Relaxed structures: F-43m BP(100) on Ia-3 Lu2O3(100)

10 cells of BP(100) on 1 of Lu2O3(100), with [012] along [001]; the film is strained by +1.1% and +1.1% in the plane and −0.6% along its normal. The learned potential PET-MAD placed the film on the substrate, for up to three pairs of terminations. DFT then relaxed up to 6 Å on each side of the interface, with the rest of the substrate held and the rest of the film rigid, and the same atoms of each slab alone.

The strained slab of F-43m BP(100) alone (100 B and 100 P atoms), relaxed in r2SCAN+rVV10:
200
Lattice="10.2395 0 0 0 10.2395 0 0 0 34.56" pbc="T T F"
B 2.164 0.262 6.859
B 8.308 2.31 6.859
B 4.212 4.357 6.859
B 0.116 6.405 6.859
B 6.259 8.453 6.859
P 8.864 0.643 7.037
P 1.607 1.929 7.037
P 4.769 2.69 7.037
P 7.751 3.978 7.037
P 0.673 4.737 7.037
P 3.655 6.025 7.037
P 6.816 6.786 7.037
P 9.799 8.072 7.038
P 2.72 8.834 7.037
P 5.703 10.121 7.038
B 7.283 0.263 8.271
B 0.116 1.287 8.272
B 3.187 2.311 8.271
B 6.259 3.336 8.271
B 9.331 4.359 8.271
B 2.164 5.383 8.272
B 5.235 6.407 8.271
B 8.306 7.43 8.272
B 1.14 8.454 8.271
B 4.211 9.478 8.272
P 3.706 0.777 9.395
P 6.764 1.797 9.394
P 9.85 2.825 9.395
P 2.668 3.845 9.395
P 5.754 4.873 9.395
P 8.812 5.892 9.395
P 1.659 6.921 9.395
P 4.716 7.941 9.395
P 7.802 8.969 9.395
P 0.62 9.988 9.395
B 2.163 0.263 10.519
B 5.235 1.287 10.527
B 8.307 2.311 10.519
B 1.139 3.335 10.528
B 4.211 4.359 10.519
B 7.283 5.383 10.528
B 0.115 6.407 10.519
B 3.187 7.43 10.528
B 6.259 8.455 10.519
B 9.331 9.479 10.528
P 8.819 0.776 11.65
P 1.652 1.798 11.65
P 4.723 2.824 11.65
P 7.795 3.846 11.65
P 0.627 4.872 11.65
P 3.7 5.894 11.651
P 6.771 6.92 11.65
P 9.843 7.942 11.65
P 2.675 8.967 11.65
P 5.747 9.99 11.65
B 7.283 0.263 12.779
B 0.116 1.287 12.779
B 3.187 2.311 12.779
B 6.259 3.335 12.779
B 9.331 4.359 12.779
B 2.163 5.383 12.779
B 5.235 6.407 12.779
B 8.307 7.431 12.779
B 1.139 8.455 12.779
B 4.211 9.479 12.779
P 3.699 0.775 13.904
P 6.771 1.799 13.904
P 9.843 2.823 13.904
P 2.675 3.847 13.904
P 5.747 4.871 13.904
P 8.819 5.895 13.904
P 1.651 6.919 13.904
P 4.723 7.943 13.904
P 7.795 8.967 13.904
P 0.627 9.991 13.904
B 2.163 0.263 15.029
B 5.235 1.287 15.029
B 8.307 2.311 15.029
B 1.139 3.335 15.029
B 4.211 4.359 15.029
B 7.283 5.383 15.029
B 0.116 6.407 15.029
B 3.187 7.431 15.029
B 6.259 8.455 15.029
B 9.331 9.479 15.029
P 8.819 0.775 16.154
P 1.651 1.799 16.154
P 4.723 2.823 16.154
P 7.795 3.847 16.154
P 0.627 4.871 16.154
P 3.699 5.895 16.154
P 6.771 6.919 16.154
P 9.843 7.943 16.154
P 2.675 8.967 16.154
P 5.747 9.991 16.154
B 7.283 0.263 17.279
B 0.116 1.287 17.279
B 3.187 2.311 17.279
B 6.259 3.335 17.279
B 9.331 4.359 17.279
B 2.163 5.383 17.279
B 5.235 6.407 17.279
B 8.307 7.431 17.279
B 1.139 8.455 17.279
B 4.211 9.479 17.279
P 3.699 0.775 18.404
P 6.771 1.799 18.404
P 9.843 2.823 18.404
P 2.675 3.847 18.404
P 5.747 4.871 18.404
P 8.819 5.895 18.404
P 1.651 6.919 18.404
P 4.723 7.943 18.404
P 7.795 8.967 18.404
P 0.627 9.991 18.404
B 2.163 0.263 19.529
B 5.235 1.287 19.529
B 8.307 2.311 19.529
B 1.139 3.335 19.529
B 4.211 4.359 19.529
B 7.283 5.383 19.529
B 0.116 6.407 19.529
B 3.187 7.431 19.529
B 6.259 8.455 19.529
B 9.331 9.479 19.529
P 8.819 0.775 20.654
P 1.651 1.799 20.654
P 4.723 2.823 20.654
P 7.795 3.847 20.654
P 0.627 4.871 20.654
P 3.699 5.895 20.654
P 6.771 6.919 20.654
P 9.843 7.943 20.654
P 2.675 8.967 20.654
P 5.747 9.991 20.654
B 7.283 0.263 21.779
B 0.116 1.287 21.779
B 3.187 2.311 21.779
B 6.259 3.335 21.779
B 9.331 4.359 21.779
B 2.163 5.383 21.779
B 5.235 6.407 21.779
B 8.307 7.431 21.779
B 1.139 8.455 21.779
B 4.211 9.479 21.779
P 3.699 0.775 22.904
P 6.771 1.799 22.904
P 9.843 2.823 22.904
P 2.675 3.847 22.904
P 5.747 4.871 22.904
P 8.819 5.895 22.904
P 1.651 6.919 22.904
P 4.723 7.943 22.904
P 7.795 8.967 22.904
P 0.627 9.991 22.904
B 2.164 0.263 24.024
B 5.237 1.287 24.028
B 8.308 2.311 24.024
B 1.141 3.335 24.028
B 4.212 4.359 24.024
B 7.285 5.383 24.028
B 0.116 6.407 24.024
B 3.189 7.431 24.028
B 6.26 8.455 24.024
B 9.332 9.479 24.028
P 8.819 0.781 25.144
P 1.655 1.795 25.145
P 4.723 2.829 25.144
P 7.799 3.843 25.145
P 0.627 4.877 25.144
P 3.703 5.891 25.145
P 6.771 6.925 25.144
P 9.847 7.938 25.145
P 2.675 8.973 25.144
P 5.751 9.986 25.145
B 7.286 0.265 26.282
B 0.117 1.287 26.283
B 3.19 2.313 26.282
B 6.261 3.335 26.283
B 9.334 4.361 26.282
B 2.165 5.383 26.283
B 5.238 6.409 26.282
B 8.309 7.43 26.283
B 1.142 8.457 26.282
B 4.213 9.478 26.283
P 3.572 0.732 27.471
P 6.89 1.838 27.475
P 9.716 2.78 27.471
P 2.795 3.886 27.475
P 5.62 4.828 27.471
P 8.938 5.934 27.475
P 1.524 6.876 27.471
P 4.843 7.982 27.475
P 7.668 8.924 27.471
P 0.747 10.03 27.475
B 5.232 1.282 27.744
B 1.137 3.33 27.744
B 7.28 5.378 27.744
B 3.184 7.426 27.744
B 9.328 9.474 27.744

The interface (100 B, 64 Lu, 96 O and 100 P atoms), relaxed in r2SCAN+rVV10:
360
Lattice="10.2395 0 0 0 10.2395 0 0 0 60.48" pbc="T T F"
O 6.517 3.846 7.703
O 8.832 6.405 7.7
Lu 7.676 5.127 8.842
Lu 5.659 2.553 8.936
Lu 9.704 7.688 8.938
Lu 2.559 0.004 9.329
O 3.798 1.747 9.724
O 1.325 8.504 9.723
O 6.686 1.093 10.012
O 9.054 3.707 9.996
O 6.299 6.54 9.993
O 8.674 9.147 10.01
O 1.27 1.055 10.503
O 6.228 3.75 10.541
O 9.127 6.491 10.539
O 3.849 9.192 10.504
Lu 7.818 2.479 11.235
Lu 7.538 7.766 11.233
Lu 5.226 0.359 11.344
Lu 10.132 9.886 11.344
Lu 2.593 2.447 11.429
Lu 2.527 7.798 11.43
Lu 9.99 4.841 11.461
Lu 5.369 5.402 11.461
O 9.189 1.201 12.426
O 3.978 3.891 12.381
O 1.143 6.353 12.38
O 6.17 9.043 12.427
O 3.575 1.12 12.709
O 1.203 3.571 12.677
O 3.92 6.671 12.675
O 1.545 9.122 12.709
O 8.62 3.979 12.791
O 6.742 6.266 12.789
O 6.389 1.565 12.856
O 8.974 8.679 12.856
Lu 7.679 0.001 13.638
Lu 2.561 5.123 13.567
Lu 4.814 2.562 13.947
Lu 0.304 7.681 13.948
Lu 9.9 2.554 13.955
Lu 5.458 7.688 13.954
Lu 2.559 0 14.302
Lu 7.678 5.121 14.342
O 1.23 1.562 15.09
O 6.349 3.558 15.09
O 9.01 6.682 15.09
O 3.89 8.678 15.09
O 8.678 1.11 15.21
O 3.558 4.01 15.21
O 1.562 6.229 15.21
O 6.682 9.13 15.21
O 4.01 1.23 15.542
O 9.13 3.89 15.542
O 6.229 6.349 15.542
O 1.11 9.01 15.542
Lu 0 0.339 16.54
Lu 2.56 2.56 16.54
Lu 7.68 2.56 16.54
Lu 5.12 4.78 16.54
Lu 0 5.459 16.54
Lu 2.56 7.68 16.54
Lu 7.68 7.68 16.54
Lu 5.12 9.9 16.54
O 6.229 1.23 17.538
O 1.11 3.89 17.538
O 4.01 6.349 17.538
O 9.13 9.01 17.538
O 1.562 1.11 17.87
O 6.682 4.01 17.87
O 8.678 6.229 17.871
O 3.558 9.13 17.871
O 9.01 1.562 17.991
O 3.89 3.558 17.991
O 1.23 6.682 17.991
O 6.349 8.678 17.991
Lu 7.68 0 18.761
Lu 2.56 5.12 18.761
Lu 0.339 2.56 19.1
Lu 5.459 2.56 19.1
Lu 4.78 7.68 19.1
Lu 9.9 7.68 19.1
Lu 2.56 0 19.44
Lu 7.68 5.12 19.44
O 3.89 1.562 20.21
O 9.01 3.558 20.21
O 6.349 6.682 20.21
O 1.23 8.678 20.21
O 6.682 1.11 20.33
O 1.562 4.01 20.33
O 3.558 6.229 20.33
O 8.678 9.13 20.33
O 1.11 1.23 20.662
O 6.229 3.89 20.662
O 9.13 6.349 20.662
O 4.01 9.01 20.662
Lu 5.12 0.339 21.66
Lu 2.56 2.56 21.66
Lu 7.68 2.56 21.66
Lu 0 4.78 21.66
Lu 5.12 5.459 21.66
Lu 2.56 7.68 21.66
Lu 7.68 7.68 21.66
Lu 0 9.9 21.66
O 9.13 1.23 22.658
O 4.01 3.89 22.658
O 1.11 6.349 22.658
O 6.229 9.01 22.658
O 3.558 1.11 22.99
O 8.678 4.01 22.99
O 6.682 6.229 22.99
O 1.562 9.13 22.99
O 6.349 1.562 23.11
O 1.23 3.558 23.11
O 3.89 6.682 23.11
O 9.01 8.678 23.11
Lu 2.56 5.118 23.839
Lu 7.678 10.236 23.849
Lu 4.769 2.552 24.234
Lu 9.93 2.558 24.221
Lu 0.345 7.679 24.236
Lu 5.43 7.677 24.229
Lu 7.677 5.115 24.629
Lu 2.57 10.231 24.557
O 1.257 1.559 25.316
O 3.878 8.672 25.333
O 8.692 1.101 25.401
O 3.5 3.983 25.399
O 1.608 6.239 25.399
O 6.67 9.126 25.427
O 6.305 3.594 25.501
O 9.047 6.634 25.512
O 1.093 9.019 25.736
O 4.048 1.207 25.752
O 9.114 3.873 25.8
O 6.236 6.353 25.811
Lu 7.702 2.389 26.676
Lu 4.859 4.831 26.732
Lu 0.254 5.37 26.733
Lu 7.649 7.82 26.696
Lu 0.07 0.336 26.775
Lu 5.072 9.909 26.813
Lu 2.641 2.457 26.909
Lu 2.469 7.762 26.9
O 8.982 9.148 27.605
O 6.425 1.061 27.658
O 1.172 3.772 27.783
O 3.931 6.423 27.764
O 1.523 1.092 28.12
O 3.863 3.676 28.143
O 1.251 6.532 28.139
O 3.613 9.105 28.123
O 9.032 1.687 28.188
O 6.376 8.522 28.298
Lu 7.76 10.223 28.861
Lu 2.532 5.091 29.112
Lu 4.691 7.794 29.245
Lu 0.407 2.341 29.292
O 0.6 4.427 30.169
O 4.485 5.745 30.169
B 10.02 4.362 31.216
B 5.301 5.824 31.209
B 8.18 0.304 31.265
B 3.566 1.988 31.749
B 1.478 8.283 31.763
P 0.933 9.958 31.915
P 4.154 0.331 31.96
P 3.004 3.66 31.99
P 9.086 5.823 32.029
P 2.052 6.605 31.969
P 5.179 7.598 32.042
P 8.129 8.799 32.047
P 7.104 1.576 32.136
P 10.161 2.613 32.061
P 6.21 4.375 32.084
B 5.603 1.02 33.239
B 8.677 2.095 33.223
B 1.475 3.088 33.201
B 4.612 4.063 33.214
B 7.659 5.116 33.201
B 0.436 6.173 33.18
B 3.593 7.159 33.178
B 6.646 8.194 33.202
B 9.701 9.251 33.165
B 2.535 10.238 33.177
P 9.189 0.533 34.333
P 2.007 1.541 34.319
P 0.993 4.636 34.322
P 4.071 5.62 34.325
P 7.139 6.653 34.33
P 10.208 7.708 34.316
P 3.063 8.702 34.311
P 6.11 9.712 34.343
P 5.074 2.541 34.364
P 8.167 3.612 34.359
B 1.512 8.204 35.444
B 7.652 0.002 35.455
B 0.485 1.029 35.463
B 3.538 2.045 35.47
B 6.625 3.077 35.471
B 9.706 4.109 35.468
B 2.53 5.129 35.456
B 5.606 6.147 35.457
B 8.676 7.175 35.452
B 4.577 9.219 35.467
P 4.06 0.513 36.594
P 7.139 1.539 36.591
P 10.215 2.568 36.59
P 3.034 3.59 36.589
P 6.11 4.612 36.593
P 9.189 5.645 36.59
P 2.019 6.665 36.583
P 5.086 7.681 36.591
P 8.162 8.707 36.588
P 0.998 9.732 36.585
B 2.53 0.006 37.717
B 5.601 1.03 37.717
B 8.673 2.054 37.717
B 1.506 3.078 37.717
B 4.577 4.101 37.717
B 7.649 5.125 37.717
B 0.482 6.149 37.717
B 3.553 7.173 37.717
B 6.625 8.197 37.717
B 9.697 9.221 37.717
P 9.185 0.518 38.842
P 2.018 1.542 38.842
P 5.089 2.566 38.842
P 8.161 3.59 38.842
P 0.994 4.614 38.842
P 4.065 5.637 38.842
P 7.137 6.661 38.842
P 10.209 7.685 38.842
P 3.041 8.709 38.842
P 6.113 9.733 38.842
B 7.649 0.006 39.967
B 0.482 1.03 39.967
B 3.553 2.054 39.967
B 6.625 3.078 39.967
B 9.697 4.101 39.967
B 2.53 5.125 39.967
B 5.601 6.149 39.967
B 8.673 7.173 39.967
B 1.506 8.197 39.967
B 4.577 9.221 39.967
P 4.065 0.518 41.092
P 7.137 1.542 41.092
P 10.209 2.566 41.092
P 3.041 3.59 41.092
P 6.113 4.614 41.092
P 9.185 5.637 41.092
P 2.018 6.661 41.092
P 5.089 7.685 41.092
P 8.161 8.709 41.092
P 0.994 9.733 41.092
B 2.53 0.006 42.217
B 5.601 1.03 42.217
B 8.673 2.054 42.217
B 1.506 3.078 42.217
B 4.577 4.101 42.217
B 7.649 5.125 42.217
B 0.482 6.149 42.217
B 3.553 7.173 42.217
B 6.625 8.197 42.217
B 9.697 9.221 42.217
P 9.185 0.518 43.342
P 2.018 1.542 43.342
P 5.089 2.566 43.342
P 8.161 3.59 43.342
P 0.994 4.614 43.342
P 4.065 5.637 43.342
P 7.137 6.661 43.342
P 10.209 7.685 43.342
P 3.041 8.709 43.342
P 6.113 9.733 43.342
B 7.649 0.006 44.467
B 0.482 1.03 44.467
B 3.553 2.054 44.467
B 6.625 3.078 44.467
B 9.697 4.101 44.467
B 2.53 5.125 44.467
B 5.601 6.149 44.467
B 8.673 7.173 44.467
B 1.506 8.197 44.467
B 4.577 9.221 44.467
P 4.065 0.518 45.592
P 7.137 1.542 45.592
P 10.209 2.566 45.592
P 3.041 3.59 45.592
P 6.113 4.614 45.592
P 9.185 5.637 45.592
P 2.018 6.661 45.592
P 5.089 7.685 45.592
P 8.161 8.709 45.592
P 0.994 9.733 45.592
B 2.53 0.006 46.717
B 5.601 1.03 46.717
B 8.673 2.054 46.717
B 1.506 3.078 46.717
B 4.577 4.101 46.717
B 7.649 5.125 46.717
B 0.482 6.149 46.717
B 3.553 7.173 46.717
B 6.625 8.197 46.717
B 9.697 9.221 46.717
P 9.185 0.518 47.842
P 2.018 1.542 47.842
P 5.089 2.566 47.842
P 8.161 3.59 47.842
P 0.994 4.614 47.842
P 4.065 5.637 47.842
P 7.137 6.661 47.842
P 10.209 7.685 47.842
P 3.041 8.709 47.842
P 6.113 9.733 47.842
B 7.65 0.006 48.962
B 0.483 1.03 48.966
B 3.554 2.054 48.962
B 6.627 3.078 48.966
B 9.698 4.102 48.962
B 2.531 5.126 48.966
B 5.602 6.15 48.962
B 8.674 7.174 48.966
B 1.506 8.197 48.962
B 4.579 9.222 48.966
P 4.065 0.524 50.082
P 7.141 1.537 50.083
P 10.209 2.572 50.082
P 3.045 3.585 50.083
P 6.113 4.62 50.082
P 9.189 5.633 50.083
P 2.017 6.668 50.082
P 5.093 7.681 50.083
P 8.161 8.716 50.082
P 0.997 9.729 50.083
B 2.532 0.008 51.221
B 5.603 1.029 51.221
B 8.676 2.055 51.221
B 1.507 3.077 51.221
B 4.58 4.103 51.221
B 7.651 5.125 51.221
B 0.484 6.151 51.221
B 3.555 7.173 51.221
B 6.628 8.199 51.221
B 9.699 9.221 51.221
P 9.058 0.475 52.409
P 2.137 1.581 52.413
P 4.962 2.523 52.409
P 8.28 3.629 52.413
P 0.866 4.571 52.409
P 4.185 5.677 52.413
P 7.01 6.618 52.409
P 0.089 7.725 52.413
P 2.914 8.666 52.409
P 6.232 9.772 52.413
B 0.479 1.025 52.682
B 6.622 3.073 52.682
B 2.526 5.121 52.682
B 8.67 7.169 52.682
B 4.574 9.217 52.682

The interface (100 B, 64 Lu, 96 O and 100 P atoms), relaxed in r2SCAN+rVV10:
360
Lattice="10.2395 0 0 0 10.2395 0 0 0 60.48" pbc="T T F"
O 6.517 3.846 7.247
O 8.832 6.405 7.244
Lu 7.676 5.127 8.387
Lu 5.659 2.553 8.48
Lu 9.704 7.688 8.483
Lu 2.559 0.004 8.873
O 3.798 1.747 9.268
O 1.325 8.504 9.268
O 9.054 3.707 9.54
O 6.299 6.54 9.538
O 6.686 1.093 9.557
O 8.674 9.147 9.555
O 1.27 1.055 10.047
O 3.849 9.192 10.048
O 6.228 3.75 10.086
O 9.127 6.491 10.084
Lu 7.818 2.479 10.78
Lu 7.538 7.766 10.778
Lu 5.226 0.359 10.889
Lu 10.132 9.886 10.889
Lu 2.593 2.447 10.974
Lu 9.99 4.841 11.005
Lu 5.369 5.402 11.005
Lu 2.527 7.798 10.974
O 3.978 3.891 11.925
O 1.143 6.353 11.924
O 9.189 1.201 11.971
O 6.17 9.043 11.971
O 1.203 3.571 12.221
O 3.92 6.671 12.22
O 3.575 1.12 12.254
O 8.62 3.979 12.335
O 6.742 6.266 12.334
O 1.545 9.122 12.254
O 6.389 1.565 12.401
O 8.974 8.679 12.4
Lu 2.561 5.123 13.112
Lu 7.679 0.001 13.183
Lu 4.814 2.562 13.492
Lu 9.9 2.554 13.5
Lu 0.304 7.681 13.492
Lu 5.458 7.688 13.499
Lu 2.559 0 13.846
Lu 7.678 5.121 13.887
O 1.23 1.562 14.635
O 6.349 3.558 14.635
O 9.01 6.682 14.635
O 3.89 8.678 14.635
O 8.678 1.11 14.755
O 3.558 4.01 14.755
O 1.562 6.229 14.755
O 6.682 9.13 14.755
O 4.01 1.23 15.087
O 9.13 3.89 15.087
O 6.229 6.349 15.087
O 1.11 9.01 15.087
Lu 0 0.339 16.085
Lu 2.56 2.56 16.085
Lu 7.68 2.56 16.085
Lu 5.12 4.78 16.085
Lu 0 5.459 16.085
Lu 2.56 7.68 16.085
Lu 7.68 7.68 16.085
Lu 5.12 9.9 16.085
O 6.229 1.23 17.083
O 1.11 3.89 17.083
O 4.01 6.349 17.083
O 9.13 9.01 17.083
O 1.562 1.11 17.415
O 6.682 4.01 17.415
O 8.678 6.229 17.415
O 3.558 9.13 17.415
O 9.01 1.562 17.535
O 3.89 3.558 17.535
O 1.23 6.682 17.535
O 6.349 8.678 17.535
Lu 7.68 0 18.305
Lu 2.56 5.12 18.305
Lu 0.339 2.56 18.645
Lu 5.459 2.56 18.645
Lu 4.78 7.68 18.645
Lu 9.9 7.68 18.645
Lu 2.56 0 18.984
Lu 7.68 5.12 18.984
O 3.89 1.562 19.754
O 9.01 3.558 19.754
O 6.349 6.682 19.754
O 1.23 8.678 19.754
O 6.682 1.11 19.874
O 1.562 4.01 19.874
O 3.558 6.229 19.874
O 8.678 9.13 19.874
O 1.11 1.23 20.207
O 6.229 3.89 20.207
O 9.13 6.349 20.207
O 4.01 9.01 20.207
Lu 5.12 0.339 21.205
Lu 2.56 2.56 21.205
Lu 7.68 2.56 21.205
Lu 0 4.78 21.205
Lu 5.12 5.459 21.205
Lu 2.56 7.68 21.205
Lu 7.68 7.68 21.205
Lu 0 9.9 21.205
O 9.13 1.23 22.202
O 4.01 3.89 22.203
O 1.11 6.349 22.202
O 6.229 9.01 22.203
O 3.558 1.11 22.535
O 8.678 4.01 22.535
O 6.682 6.229 22.535
O 1.562 9.13 22.535
O 6.349 1.562 22.655
O 1.23 3.558 22.655
O 3.89 6.682 22.655
O 9.01 8.678 22.655
Lu 2.56 5.118 23.377
Lu 7.679 10.237 23.394
Lu 4.777 2.558 23.781
Lu 9.926 2.555 23.762
Lu 0.341 7.678 23.782
Lu 5.435 7.681 23.76
Lu 2.56 10.235 24.106
Lu 7.678 5.116 24.176
O 8.699 1.095 24.945
O 1.24 1.559 24.869
O 1.596 6.215 24.942
O 3.88 8.673 24.863
O 6.66 9.134 24.949
O 3.517 4.014 24.952
O 6.319 3.592 25.066
O 9.034 6.642 25.07
O 4.015 1.238 25.299
O 9.137 3.88 25.341
O 6.215 6.351 25.343
O 1.108 8.989 25.3
Lu 7.745 2.389 26.242
Lu 7.604 7.833 26.248
Lu 0.057 0.308 26.345
Lu 4.894 4.827 26.3
Lu 0.227 5.399 26.292
Lu 2.614 2.494 26.417
Lu 2.518 7.723 26.414
Lu 5.053 9.914 26.353
O 6.421 1.078 27.187
O 8.928 9.151 27.183
O 1.115 3.826 27.451
O 4.014 6.394 27.472
O 1.563 1.095 27.639
O 3.564 9.096 27.632
O 9.091 1.641 27.702
O 3.828 3.685 27.678
O 1.309 6.526 27.662
O 6.252 8.597 27.716
Lu 7.666 10.221 28.424
Lu 2.563 5.107 28.692
Lu 0.529 2.352 28.848
Lu 4.609 7.856 28.895
O 1.6 3.598 30.308
O 3.738 6.363 30.315
P 3.224 0.008 30.35
P 5.207 3.933 30.434
P 0.161 6.001 30.437
P 7.082 8.14 30.367
P 8.535 1.688 30.474
B 1.201 4.463 31.319
B 4.158 5.45 31.279
B 2.357 0.905 31.735
B 5.194 2.641 31.721
B 0.18 7.269 31.742
B 3.071 8.982 31.727
B 8.442 2.995 31.819
B 7.179 6.947 31.818
B 6.421 9.165 31.817
B 9.244 0.623 31.856
P 2.696 4.96 32.611
P 5.727 6 32.648
P 3.715 1.897 32.709
P 9.914 3.891 32.655
P 1.656 8.067 32.709
P 4.745 9.012 32.745
P 0.684 0.791 32.757
P 6.783 2.873 32.758
P 8.836 7.019 32.776
P 7.815 10.032 32.815
B 3.189 3.446 33.818
B 6.277 4.466 33.828
B 9.351 5.418 33.832
B 2.2 6.476 33.798
B 4.247 0.347 33.859
B 7.314 1.349 33.916
B 0.192 2.382 33.866
B 5.207 7.478 33.89
B 1.116 9.517 33.921
B 8.314 8.513 33.951
P 5.762 0.847 35.014
P 8.867 1.867 35
P 1.695 2.911 34.992
P 4.736 3.935 34.959
P 7.814 4.938 34.971
P 0.653 5.959 34.952
P 3.692 6.972 34.996
P 6.76 7.999 35.017
P 2.695 10.058 34.991
P 9.852 9.027 35.052
B 9.35 0.336 36.143
B 2.187 1.359 36.118
B 5.247 2.396 36.114
B 8.328 3.404 36.116
B 1.161 4.437 36.114
B 4.223 5.446 36.12
B 7.3 6.468 36.124
B 0.136 7.479 36.126
B 3.201 8.521 36.12
B 6.269 9.543 36.135
P 0.644 0.843 37.25
P 3.716 1.867 37.25
P 6.788 2.891 37.25
P 9.86 3.915 37.25
P 2.692 4.939 37.25
P 5.764 5.963 37.25
P 8.836 6.987 37.25
P 1.668 8.011 37.25
P 4.74 9.035 37.25
P 7.812 10.059 37.25
B 4.228 0.331 38.375
B 7.3 1.355 38.375
B 0.133 2.379 38.375
B 3.204 3.403 38.375
B 6.276 4.427 38.375
B 9.348 5.451 38.375
B 2.18 6.475 38.375
B 5.252 7.499 38.375
B 8.324 8.523 38.375
B 1.156 9.547 38.375
P 5.764 0.843 39.5
P 8.836 1.867 39.5
P 1.668 2.891 39.5
P 4.74 3.915 39.5
P 7.812 4.939 39.5
P 0.644 5.963 39.5
P 3.716 6.987 39.5
P 6.788 8.011 39.5
P 9.86 9.035 39.5
P 2.692 10.059 39.5
B 9.348 0.331 40.625
B 2.18 1.355 40.625
B 5.252 2.379 40.625
B 8.324 3.403 40.625
B 1.156 4.427 40.625
B 4.228 5.451 40.625
B 7.3 6.475 40.625
B 0.133 7.499 40.625
B 3.204 8.523 40.625
B 6.276 9.547 40.625
P 0.644 0.843 41.749
P 3.716 1.867 41.749
P 6.788 2.891 41.749
P 9.86 3.915 41.749
P 2.692 4.939 41.749
P 5.764 5.963 41.749
P 8.836 6.987 41.749
P 1.668 8.011 41.749
P 4.74 9.035 41.749
P 7.812 10.059 41.749
B 4.228 0.331 42.874
B 7.3 1.355 42.874
B 0.133 2.379 42.874
B 3.204 3.403 42.874
B 6.276 4.427 42.874
B 9.348 5.451 42.874
B 2.18 6.475 42.874
B 5.252 7.499 42.874
B 8.324 8.523 42.874
B 1.156 9.547 42.874
P 5.764 0.843 43.999
P 8.836 1.867 43.999
P 1.668 2.891 43.999
P 4.74 3.915 43.999
P 7.812 4.939 43.999
P 0.644 5.963 43.999
P 3.716 6.987 43.999
P 6.788 8.011 43.999
P 9.86 9.035 43.999
P 2.692 10.059 43.999
B 9.348 0.331 45.124
B 2.18 1.355 45.124
B 5.252 2.379 45.124
B 8.324 3.403 45.124
B 1.156 4.427 45.124
B 4.228 5.451 45.124
B 7.3 6.475 45.124
B 0.133 7.499 45.124
B 3.204 8.523 45.124
B 6.276 9.547 45.124
P 0.644 0.843 46.249
P 3.716 1.867 46.249
P 6.788 2.891 46.249
P 9.86 3.915 46.249
P 2.692 4.939 46.249
P 5.764 5.963 46.249
P 8.836 6.987 46.249
P 1.668 8.011 46.249
P 4.74 9.035 46.249
P 7.812 10.059 46.249
B 4.228 0.331 47.374
B 7.3 1.355 47.374
B 0.133 2.379 47.374
B 3.204 3.403 47.374
B 6.276 4.427 47.374
B 9.348 5.451 47.374
B 2.18 6.475 47.374
B 5.252 7.499 47.374
B 8.324 8.523 47.374
B 1.156 9.547 47.374
P 5.765 0.843 48.515
P 8.837 1.867 48.48
P 1.669 2.891 48.515
P 4.741 3.915 48.48
P 7.812 4.939 48.515
P 0.645 5.963 48.48
P 3.717 6.987 48.515
P 6.789 8.011 48.48
P 9.86 9.035 48.515
P 2.693 10.059 48.48
B 9.337 0.371 49.621
B 2.194 1.315 49.622
B 5.241 2.418 49.621
B 8.337 3.363 49.622
B 1.145 4.466 49.621
B 4.242 5.411 49.622
B 7.289 6.514 49.621
B 0.146 7.459 49.622
B 3.193 8.562 49.621
B 6.289 9.507 49.622
P 0.647 0.841 50.77
P 3.718 1.866 50.768
P 6.791 2.889 50.77
P 9.861 3.914 50.768
P 2.695 4.937 50.77
P 5.766 5.962 50.768
P 8.839 6.985 50.77
P 1.67 8.01 50.768
P 4.743 9.033 50.77
P 7.814 10.058 50.768
B 4.673 0.477 51.738
B 6.858 1.204 51.737
B 0.577 2.525 51.738
B 2.763 3.252 51.737
B 6.721 4.573 51.738
B 8.906 5.3 51.737
B 2.625 6.621 51.738
B 4.811 7.348 51.737
B 8.769 8.669 51.738
B 0.715 9.396 51.737
P 5.76 0.856 53.193
P 1.664 2.904 53.193
P 7.808 4.952 53.193
P 3.712 7 53.193
P 9.856 9.047 53.193
